Relaxed structures from a DFT study of N on C's site at the C core of the Lomer edge dislocation in SiC (F-43m)

They can include metastable forms and reference structures, such as a clean host or a free molecule. Learned potentials proposed many of the starting structures, and made any amorphous part.

The defect in the dipole's cell (C279NSi280, charge +1), relaxed in r2SCAN:
560
Lattice="15.3561 -15.482 -1.5404 15.3562 15.482 1.5401 0 0 12.3218" pbc="T T T"
Si 15.344 -13.796 0.011
C 13.93 -12.669 -0.017
C 16.975 -12.727 -0.004
Si 15.749 -9.393 0.001
Si 18.828 -9.44 0.001
Si 12.738 -9.318 0
Si 9.729 -9.207 0
C 20.431 -8.354 0
C 14.277 -8.266 0
C 17.314 -8.305 0
C 8.188 -8.196 0
C 11.271 -8.209 0
Si 6.65 -5.162 0
Si 9.726 -5.162 0
Si 12.734 -5.072 0
Si 15.73 -4.988 0
Si 18.817 -4.949 0
Si 21.959 -4.883 0
Si 25.111 -4.888 0
C 8.187 -4.177 0
C 5.178 -4.057 0
C 11.196 -4.059 0
C 14.164 -3.907 0
C 17.214 -3.861 0
C 20.337 -3.792 0
C 26.742 -3.796 0
C 23.538 -3.695 0
Si 7.04 -1.039 0
Si 9.34 -1.04 0
Si 4.185 -0.677 0
Si 12.2 -0.678 0
Si 1.149 -0.567 0
Si 15.251 -0.583 0
Si 28.619 -0.594 0
Si 18.354 -0.516 0
Si 21.547 -0.365 0
Si 25.508 -0.382 0
C 15.075 -14.906 1.516
Si 14.08 -11.566 1.541
Si 17.128 -11.627 1.545
C 18.761 -10.562 1.539
C 15.666 -10.492 1.539
C 12.681 -10.382 1.535
Si 8.187 -7.183 1.54
Si 11.272 -7.187 1.54
Si 14.287 -7.195 1.541
Si 17.324 -7.192 1.541
Si 20.432 -7.204 1.541
Si 23.54 -7.211 1.541
C 6.64 -6.176 1.54
C 9.734 -6.178 1.54
C 12.777 -6.119 1.54
C 15.787 -6.083 1.54
C 18.866 -6.076 1.54
C 21.986 -6.037 1.541
Si 8.188 -3.175 1.54
Si 5.253 -3.016 1.54
Si 11.125 -3.017 1.54
Si 14.041 -2.822 1.54
Si 17.095 -2.759 1.54
Si 20.251 -2.668 1.54
Si 26.807 -2.684 1.543
Si 23.527 -2.544 1.542
C 6.772 -2.048 1.54
C 9.603 -2.049 1.54
C 3.93 -1.755 1.54
C 12.445 -1.759 1.54
C 15.464 -1.671 1.54
C 18.558 -1.612 1.54
C 28.529 -1.617 1.545
C 21.769 -1.482 1.54
C 25.311 -1.484 1.542
Si 6.242 1.436 1.541
Si 10.144 1.433 1.54
Si 3.063 1.6 1.545
Si 13.329 1.597 1.54
Si 16.418 1.661 1.54
Si 19.439 1.758 1.54
Si 27.654 1.76 1.549
Si 22.255 2.085 1.541
Si 24.833 2.085 1.543
C 8.182 2.408 1.54
C 4.781 2.654 1.54
C 11.595 2.655 1.54
C 14.763 2.757 1.54
C 17.816 2.829 1.54
C 20.702 3.047 1.54
C 26.392 3.045 1.539
C 23.546 3.321 1.54
Si 6.621 5.945 1.54
Si 9.752 5.943 1.54
Si 12.903 6.038 1.54
Si 15.984 6.084 1.54
Si 18.994 6.162 1.54
Si 22.002 6.275 1.54
C 8.186 7.109 1.54
C 11.298 7.129 1.54
C 14.417 7.178 1.54
C 17.455 7.218 1.54
C 20.46 7.276 1.54
Si 18.997 10.412 1.54
Si 12.908 10.527 1.54
Si 16.002 10.49 1.54
C 14.516 11.622 1.54
C 17.565 11.582 1.54
Si 15.321 -13.814 3.079
C 13.918 -12.655 3.078
C 16.972 -12.726 3.08
Si 15.748 -9.396 3.081
Si 18.828 -9.441 3.081
Si 12.739 -9.322 3.079
Si 9.728 -9.208 3.08
C 20.43 -8.354 3.08
C 14.276 -8.267 3.08
C 17.313 -8.306 3.08
C 8.188 -8.196 3.08
C 11.272 -8.212 3.079
Si 6.65 -5.162 3.08
Si 9.726 -5.163 3.081
Si 12.734 -5.072 3.081
Si 15.73 -4.989 3.081
Si 18.818 -4.949 3.081
Si 21.96 -4.882 3.081
Si 25.114 -4.884 3.082
C 8.188 -4.177 3.081
C 5.178 -4.057 3.08
C 11.197 -4.059 3.081
C 14.164 -3.907 3.081
C 17.214 -3.861 3.081
C 20.337 -3.792 3.081
C 26.747 -3.792 3.083
C 23.54 -3.695 3.082
Si 7.042 -1.04 3.081
Si 9.34 -1.04 3.081
Si 4.186 -0.676 3.082
Si 12.2 -0.678 3.081
Si 1.139 -0.578 3.084
Si 15.25 -0.583 3.081
Si 18.354 -0.516 3.081
Si 28.732 -0.511 3.084
Si 21.547 -0.364 3.081
Si 25.532 -0.366 3.083
C 5.9 0.378 3.081
C 10.479 0.376 3.081
C 2.805 0.517 3.081
C 13.577 0.515 3.081
C 16.665 0.576 3.081
C 19.762 0.672 3.081
C 27.33 0.673 3.08
C 22.725 1.067 3.08
C 24.363 1.068 3.081
Si 8.187 3.576 3.081
Si 4.91 3.762 3.082
Si 11.468 3.76 3.081
Si 14.609 3.849 3.081
Si 17.658 3.917 3.081
Si 20.609 4.1 3.08
Si 26.478 4.099 3.081
Si 23.543 4.288 3.081
C 6.595 4.783 3.08
C 9.777 4.782 3.08
C 12.971 4.922 3.081
C 16.067 4.993 3.081
C 19.054 5.108 3.081
C 22.013 5.269 3.08
C 25.075 5.267 3.08
Si 11.294 8.275 3.081
Si 14.407 8.287 3.081
Si 17.445 8.285 3.08
Si 20.458 8.296 3.08
C 9.74 9.445 3.081
C 12.864 9.407 3.081
C 15.943 9.401 3.081
C 18.952 9.367 3.08
Si 14.64 12.716 3.078
Si 17.692 12.669 3.075
C 16.258 13.837 3.067
C 15.072 -14.905 4.621
Si 14.075 -11.563 4.621
Si 17.126 -11.629 4.621
C 18.76 -10.562 4.621
C 15.665 -10.492 4.621
C 12.678 -10.378 4.621
Si 8.188 -7.184 4.621
Si 11.273 -7.189 4.621
Si 14.286 -7.197 4.621
Si 17.324 -7.192 4.621
Si 20.433 -7.204 4.621
Si 23.541 -7.209 4.621
C 6.641 -6.176 4.62
C 9.735 -6.179 4.621
C 12.777 -6.12 4.621
C 15.787 -6.084 4.621
C 18.866 -6.076 4.621
C 21.987 -6.037 4.621
Si 8.189 -3.175 4.621
Si 5.254 -3.016 4.621
Si 11.125 -3.017 4.621
Si 14.041 -2.822 4.621
Si 17.095 -2.759 4.621
Si 20.253 -2.667 4.621
Si 26.829 -2.666 4.622
Si 23.536 -2.538 4.621
C 6.773 -2.048 4.621
C 9.604 -2.049 4.621
C 3.933 -1.756 4.621
C 12.446 -1.759 4.621
C 15.465 -1.671 4.621
C 18.559 -1.612 4.621
C 28.533 -1.608 4.618
C 21.77 -1.481 4.621
C 25.317 -1.48 4.621
Si 6.241 1.436 4.622
Si 10.144 1.433 4.621
Si 3.056 1.6 4.623
Si 13.329 1.597 4.621
Si 16.418 1.661 4.621
Si 19.438 1.758 4.621
Si 27.648 1.759 4.623
Si 22.254 2.085 4.621
Si 24.831 2.086 4.622
C 8.184 2.409 4.621
C 4.782 2.655 4.621
C 11.595 2.655 4.621
C 14.763 2.757 4.621
C 17.815 2.83 4.621
C 20.701 3.048 4.621
C 26.387 3.047 4.62
C 23.544 3.322 4.621
Si 6.621 5.945 4.621
Si 9.752 5.944 4.621
Si 12.904 6.038 4.621
Si 15.984 6.084 4.621
Si 18.994 6.162 4.621
Si 22.001 6.275 4.621
C 8.186 7.11 4.621
C 11.299 7.129 4.621
C 14.418 7.179 4.621
C 17.454 7.219 4.621
C 20.46 7.276 4.62
Si 18.996 10.414 4.618
Si 12.911 10.531 4.62
Si 16.001 10.494 4.62
C 14.518 11.627 4.619
C 17.563 11.586 4.616
Si 15.321 -13.814 6.163
C 13.918 -12.655 6.163
C 16.972 -12.726 6.162
Si 15.748 -9.396 6.16
Si 18.828 -9.442 6.16
Si 12.739 -9.322 6.162
Si 9.728 -9.208 6.161
C 20.431 -8.354 6.161
C 14.276 -8.267 6.162
C 17.313 -8.306 6.161
C 8.187 -8.196 6.161
C 11.272 -8.212 6.162
Si 6.651 -5.162 6.161
Si 9.727 -5.163 6.161
Si 12.735 -5.072 6.161
Si 15.731 -4.989 6.161
Si 18.819 -4.948 6.161
Si 21.962 -4.881 6.161
Si 25.119 -4.88 6.161
C 8.188 -4.178 6.161
C 5.179 -4.058 6.161
C 11.197 -4.06 6.161
C 14.164 -3.907 6.161
C 17.214 -3.861 6.161
C 20.338 -3.792 6.161
C 26.75 -3.789 6.161
C 23.542 -3.693 6.161
Si 7.041 -1.04 6.161
Si 9.34 -1.04 6.161
Si 4.184 -0.676 6.161
Si 12.2 -0.678 6.161
Si 1.134 -0.579 6.161
Si 15.25 -0.583 6.161
Si 18.354 -0.516 6.161
Si 28.735 -0.513 6.161
Si 21.547 -0.364 6.161
Si 25.535 -0.364 6.161
C 5.9 0.377 6.161
C 10.479 0.376 6.161
C 2.803 0.516 6.161
C 13.577 0.515 6.161
C 16.665 0.576 6.161
C 19.761 0.672 6.161
C 27.329 0.673 6.161
C 22.725 1.068 6.161
C 24.362 1.068 6.161
Si 8.187 3.577 6.161
Si 4.91 3.762 6.161
Si 11.469 3.76 6.161
Si 14.609 3.85 6.161
Si 17.657 3.917 6.161
Si 20.608 4.1 6.161
Si 26.477 4.1 6.161
Si 23.542 4.288 6.161
C 6.596 4.783 6.161
C 9.778 4.782 6.161
C 12.971 4.922 6.161
C 16.067 4.993 6.161
C 19.054 5.108 6.161
C 22.013 5.27 6.161
C 25.074 5.268 6.161
Si 11.296 8.277 6.161
Si 14.407 8.289 6.161
Si 17.445 8.287 6.161
Si 20.458 8.297 6.16
C 9.742 9.446 6.162
C 12.865 9.41 6.161
C 15.944 9.403 6.16
C 18.952 9.369 6.159
Si 14.639 12.725 6.161
Si 17.695 12.664 6.161
C 16.27 13.817 6.159
C 15.075 -14.905 7.726
Si 14.08 -11.566 7.701
Si 17.128 -11.627 7.697
C 18.761 -10.562 7.702
C 15.666 -10.492 7.703
C 12.681 -10.382 7.706
Si 8.187 -7.183 7.702
Si 11.273 -7.187 7.701
Si 14.287 -7.195 7.701
Si 17.324 -7.191 7.701
Si 20.433 -7.204 7.701
Si 23.541 -7.209 7.701
C 6.641 -6.176 7.702
C 9.735 -6.178 7.701
C 12.777 -6.119 7.701
C 15.787 -6.083 7.701
C 18.866 -6.076 7.701
C 21.987 -6.037 7.701
Si 8.189 -3.175 7.701
Si 5.254 -3.016 7.701
Si 11.125 -3.017 7.701
Si 14.041 -2.822 7.701
Si 17.095 -2.759 7.701
Si 20.253 -2.667 7.701
Si 26.829 -2.666 7.7
Si 23.536 -2.538 7.7
C 6.773 -2.048 7.701
C 9.604 -2.049 7.701
C 3.933 -1.756 7.701
C 12.446 -1.759 7.701
C 15.465 -1.671 7.701
C 18.559 -1.612 7.701
C 28.533 -1.608 7.703
C 21.77 -1.481 7.701
C 25.317 -1.48 7.701
Si 6.241 1.436 7.7
Si 10.144 1.433 7.701
Si 3.056 1.6 7.699
Si 13.329 1.597 7.701
Si 16.418 1.661 7.701
Si 19.438 1.758 7.701
Si 27.648 1.759 7.699
Si 22.254 2.085 7.701
Si 24.831 2.086 7.7
C 8.184 2.409 7.701
C 4.782 2.655 7.701
C 11.596 2.655 7.701
C 14.763 2.757 7.701
C 17.815 2.83 7.701
C 20.701 3.048 7.701
C 26.387 3.047 7.701
C 23.544 3.322 7.701
Si 6.622 5.945 7.701
Si 9.753 5.944 7.701
Si 12.904 6.039 7.701
Si 15.984 6.085 7.701
Si 18.993 6.163 7.701
Si 22.001 6.276 7.701
C 8.187 7.11 7.701
C 11.299 7.13 7.701
C 14.418 7.179 7.701
C 17.454 7.22 7.701
C 20.459 7.277 7.701
Si 18.998 10.412 7.701
Si 12.912 10.534 7.701
Si 16.002 10.495 7.701
C 14.519 11.626 7.701
C 17.568 11.58 7.701
Si 15.344 -13.796 9.231
C 16.975 -12.727 9.245
Si 15.749 -9.393 9.241
Si 18.829 -9.44 9.241
Si 12.738 -9.318 9.242
Si 9.729 -9.207 9.242
C 20.431 -8.354 9.241
C 14.277 -8.266 9.242
C 17.314 -8.305 9.241
C 8.188 -8.196 9.242
C 11.271 -8.209 9.242
Si 6.65 -5.161 9.242
Si 9.726 -5.162 9.242
Si 12.734 -5.072 9.241
Si 15.73 -4.988 9.241
Si 18.818 -4.948 9.241
Si 21.961 -4.882 9.241
Si 25.114 -4.884 9.24
C 8.188 -4.177 9.242
C 5.178 -4.057 9.242
C 11.197 -4.059 9.242
C 14.164 -3.907 9.241
C 17.214 -3.861 9.241
C 20.337 -3.792 9.241
C 26.747 -3.792 9.239
C 23.54 -3.695 9.24
Si 7.042 -1.04 9.241
Si 9.34 -1.04 9.242
Si 4.186 -0.676 9.24
Si 12.2 -0.678 9.241
Si 1.139 -0.578 9.239
Si 15.25 -0.583 9.241
Si 18.354 -0.516 9.241
Si 28.732 -0.511 9.237
Si 21.547 -0.364 9.241
Si 25.532 -0.366 9.238
C 5.901 0.378 9.241
C 10.479 0.376 9.242
C 2.805 0.517 9.241
C 13.577 0.515 9.241
C 16.665 0.576 9.241
C 19.762 0.672 9.241
C 27.33 0.673 9.242
C 22.725 1.067 9.241
C 24.363 1.068 9.241
Si 8.187 3.576 9.241
Si 4.91 3.762 9.24
Si 11.468 3.76 9.241
Si 14.609 3.85 9.241
Si 17.658 3.917 9.241
Si 20.608 4.1 9.241
Si 26.478 4.099 9.241
Si 23.543 4.288 9.241
C 6.595 4.783 9.242
C 9.778 4.782 9.242
C 12.971 4.922 9.241
C 16.067 4.993 9.241
C 19.054 5.108 9.241
C 22.013 5.27 9.242
C 25.075 5.268 9.242
Si 11.296 8.277 9.241
Si 14.407 8.289 9.242
Si 17.445 8.287 9.242
Si 20.458 8.297 9.242
C 9.742 9.446 9.241
C 12.865 9.41 9.242
C 15.944 9.403 9.242
C 18.951 9.369 9.243
Si 14.639 12.726 9.241
Si 17.695 12.664 9.241
C 16.27 13.817 9.244
C 13.929 -12.669 9.258
N 15.168 -14.848 10.782
Si 14.079 -11.555 10.782
Si 17.131 -11.621 10.782
C 18.761 -10.561 10.782
C 15.667 -10.489 10.782
C 12.68 -10.377 10.782
Si 8.187 -7.183 10.782
Si 11.272 -7.187 10.782
Si 14.287 -7.194 10.782
Si 17.324 -7.191 10.782
Si 20.432 -7.204 10.781
Si 23.54 -7.211 10.781
C 6.64 -6.176 10.782
C 9.734 -6.177 10.782
C 12.777 -6.119 10.782
C 15.787 -6.083 10.782
C 18.866 -6.076 10.781
C 21.986 -6.037 10.781
Si 8.188 -3.175 10.782
Si 5.253 -3.016 10.782
Si 11.125 -3.017 10.782
Si 14.041 -2.822 10.782
Si 17.095 -2.759 10.782
Si 20.251 -2.668 10.781
Si 26.807 -2.684 10.779
Si 23.527 -2.544 10.78
C 6.772 -2.047 10.782
C 9.603 -2.049 10.782
C 3.93 -1.755 10.782
C 12.446 -1.759 10.782
C 15.464 -1.671 10.782
C 18.558 -1.612 10.782
C 28.53 -1.617 10.776
C 21.769 -1.482 10.781
C 25.311 -1.484 10.78
Si 6.242 1.436 10.781
Si 10.144 1.433 10.782
Si 3.063 1.601 10.777
Si 13.329 1.597 10.782
Si 16.418 1.661 10.782
Si 19.439 1.758 10.781
Si 27.654 1.76 10.773
Si 22.255 2.085 10.781
Si 24.833 2.085 10.779
C 8.182 2.408 10.782
C 4.781 2.654 10.782
C 11.595 2.655 10.782
C 14.763 2.757 10.782
C 17.816 2.829 10.782
C 20.702 3.048 10.782
C 26.392 3.045 10.783
C 23.546 3.321 10.782
Si 6.621 5.945 10.781
Si 9.752 5.944 10.781
Si 12.904 6.038 10.782
Si 15.984 6.084 10.782
Si 18.994 6.162 10.782
Si 22.001 6.275 10.782
C 8.186 7.11 10.781
C 11.299 7.129 10.781
C 14.418 7.179 10.782
C 17.455 7.219 10.782
C 20.46 7.276 10.782
Si 18.996 10.415 10.784
Si 12.911 10.531 10.782
Si 16.001 10.494 10.782
C 14.518 11.627 10.784
C 17.563 11.586 10.787
C 5.896 0.378 12.322
C 10.479 0.376 12.322
C 2.795 0.517 12.322
C 13.577 0.515 12.322
C 16.665 0.575 12.322
C 19.762 0.672 12.322
C 27.348 0.686 12.322
C 22.725 1.067 12.322
C 24.365 1.069 12.322
Si 8.187 3.576 12.322
Si 4.911 3.762 12.322
Si 11.468 3.76 12.322
Si 14.609 3.849 12.322
Si 17.658 3.917 12.322
Si 20.609 4.1 12.322
Si 26.479 4.1 12.322
Si 23.544 4.288 12.322
C 6.595 4.783 12.322
C 9.777 4.782 12.322
C 12.971 4.922 12.322
C 16.067 4.993 12.322
C 19.054 5.108 12.322
C 22.014 5.269 12.322
C 25.076 5.268 12.322
Si 11.294 8.275 12.322
Si 14.407 8.287 12.322
Si 17.445 8.285 12.322
Si 20.458 8.296 12.322
C 9.74 9.445 12.321
C 12.864 9.407 12.322
C 15.943 9.401 12.322
C 18.952 9.367 12.322
Si 14.64 12.716 12.325
Si 17.692 12.669 12.327
C 16.258 13.837 12.336
